Relaxed structures: Rh(111) on Li2O(111) (antifluorite structure)

The metal film is strained to fit the substrate, and the learned potential PET-MAD placed it. DFT then relaxed the substrate's upper half and the film's two nearest planes, with the rest of the film rigid.

The substrate's slab alone (72 Li and 36 O atoms), relaxed in r2SCAN+rVV10:
108
Lattice="9.6773 0 0 4.8386 8.3807 0 0 0 29.1878" pbc="T T F"
Li 3.221 1.859 5.5
Li 6.447 1.859 5.5
Li 9.672 1.859 5.5
Li 4.834 4.652 5.5
Li 8.059 4.652 5.5
Li 11.285 4.652 5.5
Li 6.447 7.446 5.5
Li 9.672 7.446 5.5
Li 12.898 7.446 5.5
O 1.609 0.928 6.133
O 4.835 0.928 6.133
O 8.061 0.928 6.133
O 3.222 3.721 6.133
O 6.448 3.721 6.133
O 9.674 3.721 6.133
O 4.835 6.515 6.133
O 8.061 6.515 6.133
O 11.287 6.515 6.133
Li 4.834 2.791 6.797
Li 8.06 2.791 6.797
Li 11.285 2.791 6.797
Li 6.447 5.585 6.797
Li 9.673 5.585 6.797
Li 12.898 5.585 6.797
Li 8.06 8.379 6.797
Li 11.285 8.379 6.797
Li 14.511 8.379 6.797
Li 1.613 0.929 8.118
Li 4.839 0.929 8.118
Li 8.064 0.929 8.118
Li 3.226 3.723 8.118
Li 6.451 3.723 8.118
Li 9.677 3.723 8.118
Li 4.839 6.516 8.118
Li 8.064 6.516 8.118
Li 11.29 6.516 8.118
O 0.002 0 8.782
O 3.228 0 8.782
O 6.454 0 8.782
O 1.615 2.794 8.782
O 4.841 2.794 8.782
O 8.066 2.794 8.782
O 3.228 5.588 8.782
O 6.454 5.588 8.782
O 9.679 5.588 8.782
Li 3.226 1.862 9.442
Li 6.452 1.862 9.442
Li 9.677 1.862 9.442
Li 4.839 4.656 9.442
Li 8.064 4.656 9.442
Li 11.29 4.656 9.442
Li 6.452 7.45 9.442
Li 9.677 7.45 9.442
Li 12.903 7.45 9.442
Li 0 0 10.759
Li 3.226 0 10.759
Li 6.452 0 10.759
Li 1.613 2.794 10.759
Li 4.839 2.794 10.759
Li 8.064 2.794 10.759
Li 3.226 5.587 10.759
Li 6.452 5.587 10.759
Li 9.677 5.587 10.759
O 3.228 1.863 11.419
O 6.454 1.863 11.419
O 9.68 1.863 11.419
O 4.841 4.656 11.419
O 8.067 4.656 11.419
O 11.292 4.656 11.419
O 6.454 7.45 11.419
O 9.68 7.45 11.419
O 12.905 7.45 11.419
Li 1.614 0.934 12.083
Li 4.839 0.934 12.083
Li 8.065 0.934 12.083
Li 3.227 3.727 12.083
Li 6.452 3.727 12.083
Li 9.678 3.727 12.083
Li 4.84 6.521 12.083
Li 8.065 6.521 12.083
Li 11.291 6.521 12.083
Li 3.224 1.865 13.407
Li 6.449 1.865 13.407
Li 9.675 1.865 13.407
Li 4.836 4.658 13.407
Li 8.062 4.658 13.407
Li 11.288 4.658 13.407
Li 6.449 7.452 13.407
Li 9.675 7.452 13.407
Li 12.901 7.452 13.407
O 1.613 0.936 14.068
O 4.838 0.936 14.068
O 8.064 0.936 14.068
O 3.226 3.729 14.068
O 6.451 3.729 14.068
O 9.677 3.729 14.068
O 4.838 6.523 14.068
O 8.064 6.523 14.068
O 11.29 6.523 14.068
Li 3.226 0.003 14.705
Li 6.451 0.003 14.705
Li 9.677 0.003 14.705
Li 4.838 2.797 14.705
Li 8.064 2.797 14.705
Li 11.29 2.797 14.705
Li 6.451 5.59 14.705
Li 9.677 5.59 14.705
Li 12.903 5.59 14.705

The strained film alone (52 Rh atoms), relaxed in r2SCAN+rVV10:
52
Lattice="9.6773 0 0 4.8386 8.3807 0 0 0 29.1878" pbc="T T F"
Rh 2.552 0.482 17.06
Rh 5.158 1.127 17.06
Rh 7.763 1.772 17.06
Rh 10.369 2.416 17.06
Rh 3.297 3.061 17.06
Rh 5.902 3.706 17.06
Rh 8.508 4.35 17.06
Rh 11.113 4.995 17.06
Rh 4.041 5.64 17.06
Rh 6.647 6.284 17.06
Rh 9.252 6.929 17.06
Rh 11.857 7.574 17.06
Rh 4.786 8.218 17.06
Rh 4.039 0.052 19.216
Rh 6.644 0.696 19.216
Rh 9.25 1.341 19.216
Rh 2.178 1.986 19.216
Rh 4.783 2.63 19.216
Rh 7.389 3.275 19.216
Rh 9.994 3.92 19.216
Rh 2.922 4.564 19.216
Rh 5.528 5.209 19.216
Rh 8.133 5.854 19.216
Rh 10.738 6.498 19.216
Rh 13.344 7.143 19.216
Rh 6.272 7.788 19.216
Rh 8.132 0.267 21.372
Rh 1.061 0.911 21.372
Rh 3.666 1.556 21.372
Rh 6.272 2.201 21.372
Rh 8.877 2.845 21.372
Rh 11.482 3.49 21.372
Rh 4.411 4.135 21.372
Rh 7.016 4.779 21.372
Rh 9.621 5.424 21.372
Rh 12.227 6.069 21.372
Rh 5.155 6.713 21.372
Rh 7.76 7.358 21.372
Rh 10.366 8.003 21.372
Rh 2.55 0.481 23.559
Rh 5.155 1.126 23.559
Rh 7.76 1.771 23.559
Rh 10.366 2.415 23.559
Rh 3.294 3.06 23.559
Rh 5.899 3.705 23.559
Rh 8.505 4.35 23.559
Rh 11.11 4.994 23.559
Rh 4.038 5.639 23.559
Rh 6.644 6.284 23.559
Rh 9.249 6.928 23.559
Rh 11.854 7.573 23.559
Rh 4.783 8.218 23.559
